Relaxed crystal structures

RhSiSb (P4/nmm), relaxed in r2SCAN+rVV10:
{"group": "P4/nmm", "origin": 2, "cell": {"a": 3.811, "c": 7.247}, "sites": [["Rh", "2c", 0.25, 0.25, 0.2014], ["Si", "2a", 0.75, 0.25, 0], ["Sb", "2c", 0.25, 0.25, 0.6191]]}

RhSiSb (Cmce), relaxed in r2SCAN+rVV10:
{"group": "Cmce", "cell": {"a": 11.711, "b": 6.054, "c": 6.043}, "sites": [["Rh", "8d", 0.1443, 0, 0], ["Sb", "8f", 0, 0.3327, 0.1685], ["Si", "8e", 0.25, 0.2519, 0.25]]}

RhSnSb (Cmce), no spin, relaxed in r2SCAN+rVV10:
{"group": "Cmce", "cell": {"a": 12.366, "b": 6.353, "c": 6.342}, "sites": [["Rh", "8d", 0.1159, 0, 0], ["Sb", "8f", 0, 0.339, 0.162], ["Sn", "8e", 0.25, 0.2482, 0.25]]}

RhSiSb (P21/c), relaxed in r2SCAN+rVV10:
{"group": "P2_1/c", "cell": {"a": 6.515, "b": 6.318, "c": 6.502, "beta": 125.67}, "sites": [["Rh", "4e", 0.2657, 0.0095, 0.25], ["Si", "4e", 0.3488, 0.3514, 0.1468], ["Sb", "4e", 0.1661, 0.6174, 0.3162]]}

RhSiSb (P21), relaxed in r2SCAN+rVV10:
{"group": "P2_1", "cell": {"a": 4.613, "b": 4.522, "c": 28.624, "beta": 103.63}, "sites": [["Rh", "2a", 0.3711, 0.646, 0.0168], ["Rh", "2a", 0.9497, 0.8443, 0.0685], ["Rh", "2a", 0.3041, 0.3483, 0.1038], ["Rh", "2a", 0.8747, 0.1307, 0.1545], ["Rh", "2a", 0.6136, 0.6251, 0.1917], ["Si", "2a", 0.1777, 0.1519, 0.0153], ["Si", "2a", 0.7588, 0.3389, 0.0714], ["Si", "2a", 0.4935, 0.8374, 0.1014], ["Si", "2a", 1.0734, 0.6405, 0.1613], ["Si", "2a", 0.4164, 0.1292, 0.185], ["Sb", "2a", 0.9538, 0.3847, 0.2758], ["Sb", "2a", 0.5463, 0.8755, 0.2775], ["Sb", "2a", 0.5717, 0.9121, 0.3929], ["Sb", "2a", 0.1625, 0.4133, 0.3878], ["Sb", "2a", 0.2047, 0.4118, 0.5001]]}

RhSiSb (P1), relaxed in r2SCAN+rVV10:
{"group": "P1", "cell": {"a": 6.297, "b": 3.12, "c": 29.136, "alpha": 89.2, "beta": 85.78, "gamma": 90.09}, "sites": [["Rh", "1a", 0.204, 0, 0], ["Rh", "1a", 0.8087, 0.5006, -0.0027], ["Rh", "1a", 0.2807, -0.012, 0.0949], ["Rh", "1a", 0.6829, 0.488, 0.0927], ["Rh", "1a", 0.15, -0.025, 0.1899], ["Rh", "1a", 0.7476, 0.4759, 0.188], ["Rh", "1a", 0.2147, -0.0388, 0.2852], ["Rh", "1a", 0.6177, 0.4652, 0.2831], ["Rh", "1a", 0.0857, -0.0598, 0.3814], ["Rh", "1a", 0.6794, 0.4662, 0.3794], ["Si", "1a", 0.5549, -0.0045, 0.0327], ["Si", "1a", 0.0521, 0.4923, 0.059], ["Si", "1a", 0.9112, -0.0163, 0.1283], ["Si", "1a", 0.4026, 0.4803, 0.1542], ["Si", "1a", 0.4954, -0.0289, 0.2235], ["Si", "1a", -0.0135, 0.4664, 0.2493], ["Si", "1a", 0.8451, -0.0385, 0.3184], ["Si", "1a", 0.3396, 0.4502, 0.3442], ["Si", "1a", 0.4302, -0.0338, 0.4154], ["Si", "1a", -0.0689, 0.4264, 0.4343], ["Sb", "1a", -0.1374, 0.2709, 0.5213], ["Sb", "1a", 0.3943, 0.1271, 0.509], ["Sb", "1a", -0.2123, 0.0563, 0.6323], ["Sb", "1a", 0.3291, 0.0464, 0.6189], ["Sb", "1a", 0.2388, 0.0272, 0.7254], ["Sb", "1a", 0.7576, 0.0311, 0.7332], ["Sb", "1a", 0.2199, 0.0154, 0.8278], ["Sb", "1a", 0.6655, 0.0153, 0.842], ["Sb", "1a", -0.0283, 0.0094, 0.9283], ["Sb", "1a", 0.4681, 0.5078, 0.9474]]}

RhSiSb (R-3m), relaxed in r2SCAN+rVV10:
{"group": "R-3m", "cell": {"a": 3.773, "c": 27.001}, "sites": [["Rh", "6c", 0, 0, 0.3962], ["Si", "6c", 0, 0, 0.3072], ["Sb", "6c", 0, 0, 0.1243]]}

RhSiSb (C2/m), relaxed in r2SCAN+rVV10:
{"group": "C2/m", "cell": {"a": 59.004, "b": 3.12, "c": 6.296, "beta": 90.75}, "sites": [["Rh", "4i", 0.1551, 0, 0.2891], ["Rh", "4i", 0.2024, 0, 0.1954], ["Rh", "4i", 0.2494, 0, 0.2984], ["Rh", "4i", 0.2962, 0, 0.2062], ["Rh", "4i", 0.3432, 0, 0.3174], ["Si", "4i", 0.1861, 0, 0.5519], ["Si", "4i", 0.2329, 0, 0.94], ["Si", "4i", 0.2798, 0, 0.5617], ["Si", "4i", 0.3268, 0, 0.9571], ["Si", "4i", 0.3713, 0, 0.5824], ["Sb", "4i", 0.1306, 0, 0.9245], ["Sb", "4i", 0.4152, 0, 0.5538], ["Sb", "4i", 0.4231, 0, 0.0189], ["Sb", "4i", 0.4724, 0, 0.0013], ["Sb", "4i", 0.4759, 0, 0.4945]]}

RhSiSb (C2/m), relaxed in r2SCAN+rVV10:
{"group": "C2/m", "cell": {"a": 152.328, "b": 3.093, "c": 6.296, "beta": 90.3}, "sites": [["Rh", "4i", 0.3591, 0, 0.32], ["Rh", "4i", 0.3408, 0, 0.2116], ["Rh", "4i", 0.3227, 0, 0.3078], ["Rh", "4i", 0.3045, 0, 0.2083], ["Rh", "4i", 0.2863, 0, 0.3029], ["Rh", "4i", 0.2681, 0, 0.2038], ["Rh", "4i", 0.2499, 0, 0.2984], ["Rh", "4i", 0.2317, 0, 0.1994], ["Rh", "4i", 0.2134, 0, 0.2938], ["Rh", "4i", 0.1952, 0, 0.1949], ["Rh", "4i", 0.177, 0, 0.2892], ["Rh", "4i", 0.1587, 0, 0.1898], ["Rh", "4i", 0.1403, 0, 0.2865], ["Si", "4i", 0.37, 0, 0.582], ["Si", "4i", 0.3527, 0, -0.0386], ["Si", "4i", 0.3345, 0, 0.5678], ["Si", "4i", 0.3162, 0, 0.9508], ["Si", "4i", 0.298, 0, 0.5634], ["Si", "4i", 0.2798, 0, 0.9461], ["Si", "4i", 0.2615, 0, 0.559], ["Si", "4i", 0.2433, 0, 0.9416], ["Si", "4i", 0.2251, 0, 0.5544], ["Si", "4i", 0.2069, 0, 0.9372], ["Si", "4i", 0.1887, 0, 0.5498], ["Si", "4i", 0.1705, 0, 0.933], ["Si", "4i", 0.1523, 0, 0.5468], ["Sb", "4i", 0.1307, 0, 0.9254], ["Sb", "4i", 0.49, 0, -0.003], ["Sb", "4i", 0.4698, 0, 0.0029], ["Sb", "4i", 0.4496, 0, 0.0028], ["Sb", "4i", 0.4299, 0, -0.0004], ["Sb", "4i", 0.4091, 0, 0.0188], ["Sb", "4i", 0.3897, 0, 0.0334], ["Sb", "4i", 0.49, 0, 0.5031], ["Sb", "4i", 0.4697, 0, 0.4979], ["Sb", "4i", 0.4499, 0, 0.4988], ["Sb", "4i", 0.4291, 0, 0.507], ["Sb", "4i", 0.4098, 0, 0.5026], ["Sb", "4i", 0.3871, 0, 0.5581]]}

RhSiSb (P21), relaxed in r2SCAN+rVV10:
{"group": "P2_1", "cell": {"a": 4.49, "b": 4.556, "c": 45.348, "beta": 89.77}, "sites": [["Rh", "2a", 0.0886, 0, 0.1531], ["Rh", "2a", 0.1304, 0.0047, 0.9293], ["Rh", "2a", 0.1301, 0.2931, 0.0147], ["Rh", "2a", 0.1681, 0.3086, 0.793], ["Rh", "2a", 0.3488, 0.7936, 0.0974], ["Rh", "2a", 0.3368, 0.5037, 0.1823], ["Rh", "2a", 0.39, 0.7926, 0.8731], ["Rh", "2a", 0.3907, 0.5052, 0.9587], ["Si", "2a", 0.094, 0.4999, 0.1335], ["Si", "2a", 0.1354, 0.5024, 0.9096], ["Si", "2a", 0.1251, 0.7952, 0.0344], ["Si", "2a", 0.1752, 0.8082, 0.811], ["Si", "2a", 0.354, 0.2953, 0.0776], ["Si", "2a", 0.3383, 1.0007, 0.2027], ["Si", "2a", 0.3935, 0.2953, 0.8531], ["Si", "2a", 0.3859, 0.0033, 0.9784], ["Sb", "2a", 0.0725, 0.0576, 0.2581], ["Sb", "2a", 0.2493, 0.0619, 0.3316], ["Sb", "2a", 0.2472, -0.0204, 0.3964], ["Sb", "2a", 0.2499, 0.0704, 0.4673], ["Sb", "2a", 0.248, -0.0179, 0.5334], ["Sb", "2a", 0.248, 0.0633, 0.6038], ["Sb", "2a", 0.2501, -0.0247, 0.6692], ["Sb", "2a", 0.3399, 0.0807, 0.7414]]}

RhSiSb (P21), no spin, relaxed in r2SCAN+rVV10:
{"group": "P2_1", "cell": {"a": 4.489, "b": 4.557, "c": 67.886, "beta": 90}, "sites": [["Rh", "2a", 0.131, 0.2927, 0.0098], ["Rh", "2a", 0.6113, 0.004, 0.0276], ["Rh", "2a", 0.8732, 0.5037, 0.0472], ["Rh", "2a", 0.3535, 0.7922, 0.065], ["Rh", "2a", 0.6151, 0.293, 0.0846], ["Rh", "2a", 0.0954, 0.0051, 0.1024], ["Rh", "2a", 0.357, 0.504, 0.122], ["Rh", "2a", 0.8372, 0.7927, 0.1399], ["Rh", "2a", 0.0997, 0.2922, 0.1595], ["Rh", "2a", 0.5793, -0.0002, 0.1771], ["Rh", "2a", 0.8289, 0.5031, 0.1966], ["Rh", "2a", 0.3249, 0.8082, 0.2131], ["Si", "2a", 0.6153, 0.5021, 0.0144], ["Si", "2a", 0.1269, 0.7946, 0.023], ["Si", "2a", 0.3575, 0.2941, 0.0519], ["Si", "2a", 0.869, 0.0019, 0.0604], ["Si", "2a", 0.0993, 0.5032, 0.0893], ["Si", "2a", 0.6109, 0.7951, 0.0978], ["Si", "2a", 0.8416, 0.2943, 0.1267], ["Si", "2a", 0.3528, 0.0016, 0.1352], ["Si", "2a", 0.584, 0.4997, 0.164], ["Si", "2a", 0.097, 0.795, 0.1729], ["Si", "2a", 0.3172, 0.3076, 0.2011], ["Si", "2a", 0.8311, 0.0001, 0.2102], ["Sb", "2a", 0.5681, 0.0583, 0.2472], ["Sb", "2a", 0.156, 0.581, 0.2477], ["Sb", "2a", 0.7444, 0.0678, 0.2963], ["Sb", "2a", 0.244, 0.4808, 0.2958], ["Sb", "2a", 0.7445, 0.9876, 0.3397], ["Sb", "2a", 0.2492, 0.5709, 0.3397], ["Sb", "2a", 0.7492, 0.0826, 0.3868], ["Sb", "2a", 0.2494, 0.4933, 0.3865], ["Sb", "2a", 0.7484, 0.9998, 0.4313], ["Sb", "2a", 0.2504, 0.5862, 0.4312], ["Sb", "2a", 0.7495, 0.0898, 0.4777], ["Sb", "2a", 0.2504, 0.5022, 0.4775]]}
